Relaxed surfaces of TbScBr2Cl4 (P42nm)

Miller indices refer to the conventional cell with roughly a = 6.2 Å, c = 11.7 Å. A slab's termination, or an adsorbate's site, needn't be the most stable one. Unless it was free, the lattice is the bulk crystal's, which may come from another functional.

A (110) slab (8 Br, 16 Cl, 4 Sc and 4 Tb atoms), relaxed in r2SCAN+rVV10:
32
Lattice="8.7908 0 0 0 11.5975 0 0 0 25.0962" pbc="T T F"
Cl 0 8.043 7.669
Cl 4.395 3.756 8.122
Br 4.395 11.347 8.574
Tb 4.395 2.17 9.973
Tb 0 7.849 10.101
Cl 1.693 2.129 10.187
Cl 7.098 2.129 10.187
Br 1.806 5.669 10.232
Br 6.985 5.669 10.232
Cl 1.975 9.629 10.419
Cl 6.815 9.629 10.419
Sc 0 3.851 10.666
Sc 4.395 9.852 10.763
Cl 4.395 3.927 12.054
Cl 4.395 7.861 12.153
Br 4.395 0.238 12.279
Br 0 0.238 12.817
Cl 0 7.861 12.943
Cl 0 3.927 13.042
Sc 0 9.852 14.333
Sc 4.395 3.851 14.431
Cl 2.42 9.629 14.678
Cl 6.371 9.629 14.678
Cl 2.702 2.129 14.909
Cl 6.088 2.129 14.909
Br 2.589 5.669 14.864
Br 6.202 5.669 14.864
Tb 4.395 7.849 14.995
Tb 0 2.17 15.123
Br 0 11.347 16.522
Cl 0 3.756 16.974
Cl 4.395 8.043 17.427

A (110) slab with CO added as an adsorbate (8 Br, 1 C, 16 Cl, 1 O, 4 Sc and 4 Tb atoms), relaxed in r2SCAN+rVV10 with the first 19 atoms held:
34
Lattice="8.7908 0 0 0 11.5975 0 0 0 25.0962" pbc="T T F"
Cl 0 8.043 6.419
Cl 4.395 3.756 6.872
Br 4.395 11.347 7.324
Tb 4.395 2.17 8.723
Cl 1.693 2.129 8.937
Cl 7.098 2.129 8.937
Tb 0 7.849 8.851
Br 1.806 5.669 8.982
Br 6.985 5.669 8.982
Cl 1.975 9.629 9.169
Cl 6.815 9.629 9.169
Sc 0 3.851 9.416
Sc 4.395 9.852 9.513
Cl 4.395 3.927 10.804
Cl 4.395 7.861 10.903
Br 4.395 0.238 11.029
Br 0 0.238 11.567
Cl 0 7.861 11.693
Cl 0 3.927 11.792
Sc 0 9.851 13.08
Sc 4.397 3.864 13.237
Br 2.56 5.707 13.51
Br 6.233 5.709 13.501
Cl 2.42 9.633 13.46
Cl 6.371 9.634 13.457
Cl 2.684 2.108 13.606
Cl 6.11 2.105 13.596
Tb 4.396 7.847 13.714
Tb 0.001 2.17 13.856
Br -0.001 11.352 15.271
Cl 8.781 3.744 15.733
C 4.417 3.985 15.667
Cl 4.401 7.832 16.166
O 4.434 4.042 16.785

A (110) slab with CO added as an adsorbate (8 Br, 1 C, 16 Cl, 1 O, 4 Sc and 4 Tb atoms), relaxed in r2SCAN+rVV10 with the first 19 atoms held:
34
Lattice="8.7908 0 0 0 11.5975 0 0 0 25.0962" pbc="T T F"
Cl 0 8.043 6.419
Cl 4.395 3.756 6.872
Br 4.395 11.347 7.324
Tb 4.395 2.17 8.723
Cl 1.693 2.129 8.937
Cl 7.098 2.129 8.937
Tb 0 7.849 8.851
Br 1.806 5.669 8.982
Br 6.985 5.669 8.982
Cl 1.975 9.629 9.169
Cl 6.815 9.629 9.169
Sc 0 3.851 9.416
Sc 4.395 9.852 9.513
Cl 4.395 3.927 10.804
Cl 4.395 7.861 10.903
Br 4.395 0.238 11.029
Br 0 0.238 11.567
Cl 0 7.861 11.693
Cl 0 3.927 11.792
Sc 0.001 9.809 13.142
Sc 4.396 3.875 13.178
Cl 2.46 9.703 13.386
Cl 6.335 9.699 13.394
Br 2.589 5.707 13.595
Br 6.202 5.708 13.598
Cl 2.709 2.159 13.666
Cl 6.083 2.159 13.666
Tb 4.395 7.894 13.717
Tb 0.001 2.161 13.839
C 0.012 8.163 14.978
Br 0.003 11.394 15.309
Cl 0 3.807 15.654
O 0.021 7.461 15.851
Cl 4.387 8.067 16.161

A (110) slab with CO added as an adsorbate (8 Br, 1 C, 16 Cl, 1 O, 4 Sc and 4 Tb atoms), relaxed in r2SCAN+rVV10 with the first 19 atoms held:
34
Lattice="8.7908 0 0 0 11.5975 0 0 0 25.0962" pbc="T T F"
Cl 0 8.043 6.419
Cl 4.395 3.756 6.872
Br 4.395 11.347 7.324
Tb 4.395 2.17 8.723
Cl 1.693 2.129 8.937
Cl 7.098 2.129 8.937
Tb 0 7.849 8.851
Br 1.806 5.669 8.982
Br 6.985 5.669 8.982
Cl 1.975 9.629 9.169
Cl 6.815 9.629 9.169
Sc 0 3.851 9.416
Sc 4.395 9.852 9.513
Cl 4.395 3.927 10.804
Cl 4.395 7.861 10.903
Br 4.395 0.238 11.029
Br 0 0.238 11.567
Cl 0 7.861 11.693
Cl 0 3.927 11.792
Sc 0.002 9.821 13.133
Sc 4.396 3.881 13.178
Cl 2.456 9.712 13.37
Cl 6.341 9.705 13.379
Br 2.591 5.714 13.598
Br 6.2 5.716 13.596
Cl 2.708 2.165 13.663
Cl 6.085 2.166 13.666
Tb 4.394 7.907 13.715
Tb 0.001 2.171 13.847
O 0.004 8.128 14.912
Br 0.005 11.395 15.29
Cl 0.002 3.812 15.663
C 8.779 7.419 15.798
Cl 4.391 8.085 16.158
